Relaxed structures from a DFT study of GaF3 adsorbed on α-cristobalite SiO2(101) with 4.9 single silanols per nm²

They can include metastable forms and reference structures, such as a clean host or a free molecule. Learned potentials proposed many of the starting structures, and made any amorphous part.

A slab (F3GaH16O64Si32), relaxed in r2SCAN+rVV10 with the first 40 atoms held:
116
Lattice="12.8567 0 0 -2.0524 12.6918 0 0 0 25" pbc="T T F"
H 7.08 2.814 5
H 3.353 5.987 5
H -0.375 9.16 5
H 8.755 12.333 5
H 1.73 0.184 5.474
H 10.859 3.357 5.474
H 7.132 6.53 5.474
H 3.405 9.703 5.474
O 5.86 1.102 6.332
O 2.133 4.275 6.332
O 11.262 7.448 6.332
O 7.535 10.621 6.332
Si 6.589 2.542 6.355
Si 2.862 5.715 6.355
Si -0.866 8.888 6.355
Si 8.264 12.061 6.355
Si 2.254 0.294 6.843
O 9.267 0.518 6.773
Si 11.383 3.467 6.843
O 5.539 3.691 6.773
Si 7.656 6.64 6.843
O 1.812 6.864 6.773
Si 3.929 9.813 6.843
O 10.941 10.037 6.773
O 0 2.816 6.898
O 9.129 5.989 6.898
O 5.402 9.162 6.898
O 1.675 12.335 6.898
Si 5.232 0.017 7.345
O 2.383 1.84 7.29
Si 1.505 3.19 7.345
O 11.512 5.013 7.29
Si 10.634 6.363 7.345
O 7.785 8.186 7.29
Si 6.907 9.536 7.345
O 4.058 11.358 7.29
O 7.806 2.577 7.414
O 4.078 5.75 7.414
O 0.351 8.923 7.414
O 9.48 12.096 7.414
Si 9.106 1.717 7.848
Si 5.38 4.894 7.85
Si 10.783 11.239 7.849
O 10.403 2.68 7.865
O 6.683 5.848 7.865
Si 1.646 8.062 7.854
O 2.952 9.014 7.864
O -0.776 12.199 7.861
O 5.238 0.655 8.829
O 1.533 3.845 8.817
O 10.621 7.026 8.814
O 6.934 10.151 8.837
O 8.919 1.126 9.34
O 5.223 4.313 9.35
O 1.416 7.473 9.341
O 10.617 10.659 9.341
O 0.049 2.196 10.209
Si 4.6 0.416 10.292
Si 0.852 3.599 10.253
O 9.224 5.406 10.316
Si 9.992 6.845 10.28
O 5.438 8.554 10.292
Si 6.275 9.941 10.294
O 1.796 11.674 10.291
O 3.578 1.618 10.645
O -0.166 4.809 10.583
O 8.975 8.031 10.647
O 5.284 11.181 10.599
Si 9.422 1.329 10.864
Si 5.67 4.543 10.888
Si 1.938 7.656 10.865
Si -1.744 10.902 10.866
O 3.408 7.016 11.021
O 10.893 0.727 11.104
O -0.288 10.261 11.118
O 9.549 2.917 11.19
O 7.155 3.943 11.165
O 2.075 9.216 11.242
O -1.6 12.478 11.196
Si 12.437 1.13 11.345
Si 8.708 4.268 11.319
O 5.803 6.106 11.256
O 5.782 0.466 11.396
O 2.004 3.597 11.386
O 11.193 6.859 11.354
Si 4.922 7.46 11.371
O 7.419 9.95 11.434
Si 1.262 10.606 11.398
Si -0.398 5.934 11.724
O 8.372 0.595 11.843
Si 3.341 2.77 11.763
O 4.611 3.768 11.818
Si 8.79 9.164 11.815
O 10.033 10.192 11.819
Si 5.045 12.289 11.757
O 0.916 6.864 11.852
O -0.22 1.808 12.811
O 5.078 8.107 12.849
O 9.011 4.854 12.88
O 1.468 11.218 12.884
H 9.961 5.001 13.102
O 11.955 5.201 13.1
H 0.656 1.717 13.208
O 2.992 2.139 13.217
H 2.371 11.221 13.227
O 4.698 11.572 13.173
O 8.743 8.533 13.287
H -0.46 4.391 13.379
H 5.171 10.766 13.403
H 5.557 7.568 13.494
H 8.043 7.927 13.569
H 3.654 1.614 13.672
F 7.019 6.615 14.135
F 6.669 3.746 14.184
Ga 7.807 5.035 14.413
F 8.96 5.057 15.703

A slab (F3GaH16O64Si32), relaxed in r2SCAN+rVV10 with the first 40 atoms held:
116
Lattice="12.8567 0 0 -2.0524 12.6918 0 0 0 25" pbc="T T F"
H 7.08 2.814 5
H 3.353 5.987 5
H -0.375 9.16 5
H 8.755 12.333 5
H 1.73 0.184 5.474
H 10.859 3.357 5.474
H 7.132 6.53 5.474
H 3.405 9.703 5.474
O 5.86 1.102 6.332
O 2.133 4.275 6.332
O 11.262 7.448 6.332
O 7.535 10.621 6.332
Si 6.589 2.542 6.355
Si 2.862 5.715 6.355
Si -0.866 8.888 6.355
Si 8.264 12.061 6.355
Si 2.254 0.294 6.843
O 9.267 0.518 6.773
Si 11.383 3.467 6.843
O 5.539 3.691 6.773
Si 7.656 6.64 6.843
O 1.812 6.864 6.773
Si 3.929 9.813 6.843
O 10.941 10.037 6.773
O 0 2.816 6.898
O 9.129 5.989 6.898
O 5.402 9.162 6.898
O 1.675 12.335 6.898
Si 5.232 0.017 7.345
O 2.383 1.84 7.29
Si 1.505 3.19 7.345
O 11.512 5.013 7.29
Si 10.634 6.363 7.345
O 7.785 8.186 7.29
Si 6.907 9.536 7.345
O 4.058 11.358 7.29
O 7.806 2.577 7.414
O 4.078 5.75 7.414
O 0.351 8.923 7.414
O 9.48 12.096 7.414
Si 9.109 1.72 7.848
Si 5.378 4.89 7.848
Si 1.653 8.066 7.849
O 10.407 2.68 7.861
O 6.675 5.853 7.865
O 2.956 9.021 7.865
Si 10.775 11.235 7.854
O -0.775 12.187 7.864
O 5.26 0.632 8.837
O 1.51 3.829 8.829
O 10.662 7.018 8.817
O 6.895 10.199 8.815
O 8.941 1.137 9.34
O 5.193 4.298 9.34
O 1.496 7.485 9.349
O 10.546 10.646 9.341
O 9.179 5.369 10.211
Si 4.602 0.421 10.295
O 0.122 2.155 10.289
Si 0.873 3.588 10.291
Si 9.982 6.772 10.254
O 5.498 8.579 10.317
Si 6.266 10.018 10.281
O 1.713 11.726 10.294
O 3.612 1.662 10.6
O -0.15 4.79 10.646
O 8.965 7.982 10.585
O 5.248 11.204 10.648
Si 9.439 1.381 10.864
Si 5.697 4.501 10.864
Si 1.944 7.714 10.887
Si 11.069 10.829 10.865
O -0.318 10.188 11.02
O 10.895 0.739 11.114
O 7.167 3.898 11.104
O 9.584 2.957 11.191
O 5.824 6.09 11.188
O 3.429 7.114 11.162
O -1.65 12.39 11.241
Si 8.711 4.301 11.345
Si 4.982 7.44 11.318
O 2.078 9.278 11.256
O 5.747 0.431 11.435
Si 12.444 1.086 11.396
O 2.056 3.638 11.395
O 11.135 6.77 11.386
O 7.467 10.033 11.354
Si 1.196 10.631 11.371
Si 8.734 9.109 11.726
O 8.36 0.673 11.819
Si 3.371 2.771 11.757
O 4.646 3.769 11.843
Si -0.384 5.942 11.764
O 0.886 6.939 11.818
Si 5.065 12.337 11.816
O 10.048 10.039 11.852
O 8.915 4.972 12.813
O -0.21 1.701 12.881
O 5.283 8.023 12.88
O 1.35 11.277 12.85
H 6.232 8.171 13.103
O 8.231 8.379 13.104
H 0.693 1.705 13.224
O 3.023 2.056 13.174
H 9.794 4.885 13.204
O -0.733 5.312 13.219
O 5.019 11.707 13.289
H 3.499 1.254 13.409
H 8.676 7.574 13.39
H 1.831 10.737 13.495
H 4.32 11.1 13.57
H -0.068 4.793 13.677
F 3.294 9.787 14.13
F 2.927 6.922 14.173
Ga 4.073 8.204 14.409
F 5.22 8.219 15.705

A slab (F3GaH16O64Si32), relaxed in r2SCAN+rVV10 with the first 40 atoms held:
116
Lattice="12.8567 0 0 -2.0524 12.6918 0 0 0 25" pbc="T T F"
H 7.08 2.814 5
H 3.353 5.987 5
H -0.375 9.16 5
H 8.755 12.333 5
H 1.73 0.184 5.474
H 10.859 3.357 5.474
H 7.132 6.53 5.474
H 3.405 9.703 5.474
O 5.86 1.102 6.332
O 2.133 4.275 6.332
O 11.262 7.448 6.332
O 7.535 10.621 6.332
Si 6.589 2.542 6.355
Si 2.862 5.715 6.355
Si -0.866 8.888 6.355
Si 8.264 12.061 6.355
Si 2.254 0.294 6.843
O 9.267 0.518 6.773
Si 11.383 3.467 6.843
O 5.539 3.691 6.773
Si 7.656 6.64 6.843
O 1.812 6.864 6.773
Si 3.929 9.813 6.843
O 10.941 10.037 6.773
O 0 2.816 6.898
O 9.129 5.989 6.898
O 5.402 9.162 6.898
O 1.675 12.335 6.898
Si 5.232 0.017 7.345
O 2.383 1.84 7.29
Si 1.505 3.19 7.345
O 11.512 5.013 7.29
Si 10.634 6.363 7.345
O 7.785 8.186 7.29
Si 6.907 9.536 7.345
O 4.058 11.358 7.29
O 7.806 2.577 7.414
O 4.078 5.75 7.414
O 0.351 8.923 7.414
O 9.48 12.096 7.414
Si 9.108 1.72 7.85
Si 1.654 8.066 7.848
Si 10.78 11.236 7.848
O 10.41 2.675 7.865
Si 5.373 4.889 7.854
O 6.679 5.841 7.864
O 2.952 9.025 7.861
O -0.779 12.199 7.865
O 5.261 0.671 8.817
O 1.494 3.853 8.814
O 10.661 6.979 8.837
O 6.912 10.177 8.828
O 8.95 1.14 9.35
O 5.144 4.3 9.342
O 1.486 7.484 9.341
O 10.595 10.646 9.341
O 1.728 11.714 10.213
Si 4.583 0.425 10.255
O 0.101 2.232 10.317
Si 0.867 3.671 10.281
O 9.17 5.38 10.295
Si 10.006 6.768 10.296
O 5.531 8.5 10.291
Si 6.277 9.936 10.292
O 3.565 1.635 10.586
O -0.152 4.857 10.648
O 9.015 8.007 10.604
O 5.253 11.135 10.648
Si 9.401 1.369 10.887
Si 5.669 4.482 10.865
Si 1.987 7.726 10.864
Si 11.101 10.847 10.864
O 7.139 3.841 11.018
O 3.444 7.085 11.109
O -0.286 10.244 11.103
O 10.887 0.768 11.16
O 5.808 6.043 11.242
O 2.131 9.301 11.194
O -1.628 12.435 11.191
Si 12.439 1.094 11.319
O 9.535 2.932 11.258
Si 1.259 10.646 11.346
O 5.735 0.424 11.387
O 2.068 3.687 11.354
Si 8.652 4.285 11.372
O 11.154 6.779 11.433
Si 4.992 7.431 11.396
O 7.462 9.989 11.394
Si 3.334 2.762 11.726
O 8.344 0.593 11.818
Si -0.335 5.99 11.816
O 0.91 7.015 11.821
Si 8.774 9.118 11.759
O 10.052 10.114 11.845
Si 5.02 12.289 11.765
O 4.649 3.692 11.853
O 1.459 11.318 12.814
O -0.119 1.68 12.88
O 8.803 4.93 12.851
O 5.191 8.044 12.882
H 0.83 1.828 13.104
O 2.831 2.032 13.103
H 6.093 8.055 13.227
O 8.422 8.408 13.177
H 2.335 11.226 13.21
O 4.673 11.662 13.221
O -0.384 5.359 13.288
H 3.274 1.225 13.387
H 8.896 7.605 13.415
H 9.284 4.391 13.496
H 11.771 4.754 13.569
H 5.34 11.15 13.684
F 10.746 3.441 14.136
F 10.387 0.573 14.173
Ga 11.529 1.858 14.412
F -0.176 1.872 15.703

A slab (F3GaH16O64Si32), relaxed in r2SCAN+rVV10 with the first 40 atoms held:
116
Lattice="12.8567 0 0 -2.0524 12.6918 0 0 0 25" pbc="T T F"
H 7.08 2.814 5
H 3.353 5.987 5
H -0.375 9.16 5
H 8.755 12.333 5
H 1.73 0.184 5.474
H 10.859 3.357 5.474
H 7.132 6.53 5.474
H 3.405 9.703 5.474
O 5.86 1.102 6.332
O 2.133 4.275 6.332
O 11.262 7.448 6.332
O 7.535 10.621 6.332
Si 6.589 2.542 6.355
Si 2.862 5.715 6.355
Si -0.866 8.888 6.355
Si 8.264 12.061 6.355
Si 2.254 0.294 6.843
O 9.267 0.518 6.773
Si 11.383 3.467 6.843
O 5.539 3.691 6.773
Si 7.656 6.64 6.843
O 1.812 6.864 6.773
Si 3.929 9.813 6.843
O 10.941 10.037 6.773
O 0 2.816 6.898
O 9.129 5.989 6.898
O 5.402 9.162 6.898
O 1.675 12.335 6.898
Si 5.232 0.017 7.345
O 2.383 1.84 7.29
Si 1.505 3.19 7.345
O 11.512 5.013 7.29
Si 10.634 6.363 7.345
O 7.785 8.186 7.29
Si 6.907 9.536 7.345
O 4.058 11.358 7.29
O 7.806 2.577 7.414
O 4.078 5.75 7.414
O 0.351 8.923 7.414
O 9.48 12.096 7.414
Si 10.779 11.236 7.847
Si 9.106 1.719 7.85
O 10.41 2.673 7.866
Si 5.378 4.891 7.857
O 6.68 5.846 7.864
Si 1.652 8.065 7.854
O 2.953 9.022 7.862
O -0.778 12.197 7.865
O 5.251 0.668 8.821
O 1.486 3.844 8.817
O 10.651 7.003 8.825
O 6.93 10.182 8.821
O 8.927 1.134 9.347
O 10.585 10.645 9.336
O 5.198 4.318 9.361
O 1.472 7.497 9.353
O 5.5 8.507 10.244
O 1.742 11.704 10.231
Si 4.591 0.419 10.268
O 0.089 2.218 10.329
Si 0.851 3.655 10.281
O 9.221 5.345 10.268
Si 9.993 6.77 10.277
Si 6.268 9.933 10.267
O 3.573 1.628 10.616
O -0.159 4.851 10.639
O 8.971 7.979 10.604
O 5.244 11.136 10.601
Si 9.391 1.344 10.882
Si 5.691 4.523 10.896
Si 1.96 7.721 10.884
Si 11.085 10.849 10.862
O 10.87 0.728 11.141
O 7.163 3.914 11.134
O 3.428 7.099 11.121
O -0.301 10.243 11.089
O 2.096 9.291 11.244
O -1.644 12.429 11.2
Si 12.42 1.089 11.346
O 9.534 2.906 11.256
O 2.066 3.688 11.341
O 5.795 6.086 11.276
O 5.755 0.436 11.389
Si 8.709 4.292 11.396
O 11.149 6.816 11.402
Si 4.972 7.471 11.383
O 7.433 9.972 11.388
Si 1.237 10.65 11.363
Si 3.342 2.79 11.714
O 8.347 0.559 11.83
Si -0.378 5.981 11.8
O 0.903 6.969 11.842
Si 8.751 9.106 11.75
O 10.031 10.096 11.826
Si 5.017 12.256 11.753
O 4.65 3.719 11.851
O 5.189 8.16 12.841
O 1.406 11.342 12.822
O -0.166 1.674 12.88
O 8.929 4.935 12.869
O 2.872 2.076 13.126
H 9.82 4.889 13.242
O -0.716 5.316 13.226
H 6.075 8.08 13.219
O 8.393 8.421 13.178
O 4.676 11.55 13.173
H 2.262 11.252 13.258
H 3.277 1.256 13.442
H 5.072 10.694 13.366
H 11.951 1.735 13.523
H 8.91 7.665 13.474
H 0.006 4.882 13.726
F 1.353 4.004 14.25
Ga 1.094 2.258 14.424
F 1.982 0.988 15.229
F 12.325 2.261 15.197

A slab (F3GaH16O64Si32), relaxed in r2SCAN+rVV10 with the first 40 atoms held:
116
Lattice="12.8567 0 0 -2.0524 12.6918 0 0 0 25" pbc="T T F"
H 7.08 2.814 5
H 3.353 5.987 5
H -0.375 9.16 5
H 8.755 12.333 5
H 1.73 0.184 5.474
H 10.859 3.357 5.474
H 7.132 6.53 5.474
H 3.405 9.703 5.474
O 5.86 1.102 6.332
O 2.133 4.275 6.332
O 11.262 7.448 6.332
O 7.535 10.621 6.332
Si 6.589 2.542 6.355
Si 2.862 5.715 6.355
Si -0.866 8.888 6.355
Si 8.264 12.061 6.355
Si 2.254 0.294 6.843
O 9.267 0.518 6.773
Si 11.383 3.467 6.843
O 5.539 3.691 6.773
Si 7.656 6.64 6.843
O 1.812 6.864 6.773
Si 3.929 9.813 6.843
O 10.941 10.037 6.773
O 0 2.816 6.898
O 9.129 5.989 6.898
O 5.402 9.162 6.898
O 1.675 12.335 6.898
Si 5.232 0.017 7.345
O 2.383 1.84 7.29
Si 1.505 3.19 7.345
O 11.512 5.013 7.29
Si 10.634 6.363 7.345
O 7.785 8.186 7.29
Si 6.907 9.536 7.345
O 4.058 11.358 7.29
O 7.806 2.577 7.414
O 4.078 5.75 7.414
O 0.351 8.923 7.414
O 9.48 12.096 7.414
Si 9.109 1.72 7.849
Si 5.379 4.89 7.849
Si 1.644 8.065 7.844
O 10.407 2.68 7.861
O 6.674 5.856 7.866
O 2.958 9.009 7.869
Si 10.781 11.238 7.853
O -0.774 12.193 7.863
O 5.259 0.638 8.832
O 1.551 3.846 8.816
O 10.649 7.026 8.817
O 6.896 10.147 8.842
O 8.95 1.139 9.344
O 5.209 4.299 9.345
O 1.391 7.476 9.326
O 10.598 10.66 9.349
O 0.164 2.134 10.218
O 9.207 5.37 10.225
Si 4.649 0.403 10.306
Si 0.908 3.568 10.265
Si 10.011 6.772 10.273
Si 6.309 9.999 10.334
O 1.846 11.662 10.336
O 5.499 8.584 10.43
O 3.606 1.598 10.626
O -0.14 4.745 10.615
O 9.003 7.97 10.67
O 5.319 11.211 10.688
Si 1.922 7.642 10.839
Si 9.48 1.382 10.857
Si 5.715 4.478 10.872
O 3.401 6.975 10.931
Si -1.706 10.853 10.863
O -0.238 10.216 11.033
O 10.944 0.745 11.082
O 7.193 3.895 11.107
O 9.62 2.958 11.186
O 5.817 6.065 11.23
O -1.581 12.415 11.249
Si 4.905 7.37 11.273
O 2.121 9.184 11.255
O 5.828 0.501 11.402
Si 12.491 1.099 11.355
O 2.075 3.607 11.385
Si 8.738 4.297 11.352
O 11.192 6.762 11.377
O 7.524 10.018 11.394
Si 1.296 10.574 11.41
O 8.435 0.665 11.843
Si 3.384 2.732 11.761
O 4.669 3.719 11.835
Si -0.367 5.876 11.753
O 0.926 6.85 11.832
Si 8.819 9.133 11.782
O 10.121 10.083 11.845
Si 5.102 12.366 11.829
O -0.159 1.785 12.817
O 8.944 4.955 12.824
F 4.922 7.85 12.829
O 1.469 11.167 12.9
H 0.728 1.712 13.194
O 3.022 2.055 13.192
H 9.837 4.901 13.19
O -0.738 5.182 13.175
O 8.473 8.504 13.246
O 4.83 11.762 13.283
H -0.322 4.341 13.39
H 3.537 1.297 13.487
H 8.802 7.625 13.457
H 2.075 10.698 13.497
H 5.494 11.191 13.727
H 6.954 9.391 14.299
F 3.152 9.469 14.42
O 6.135 9.846 14.552
Ga 4.735 8.767 14.681
F 4.724 7.302 15.6
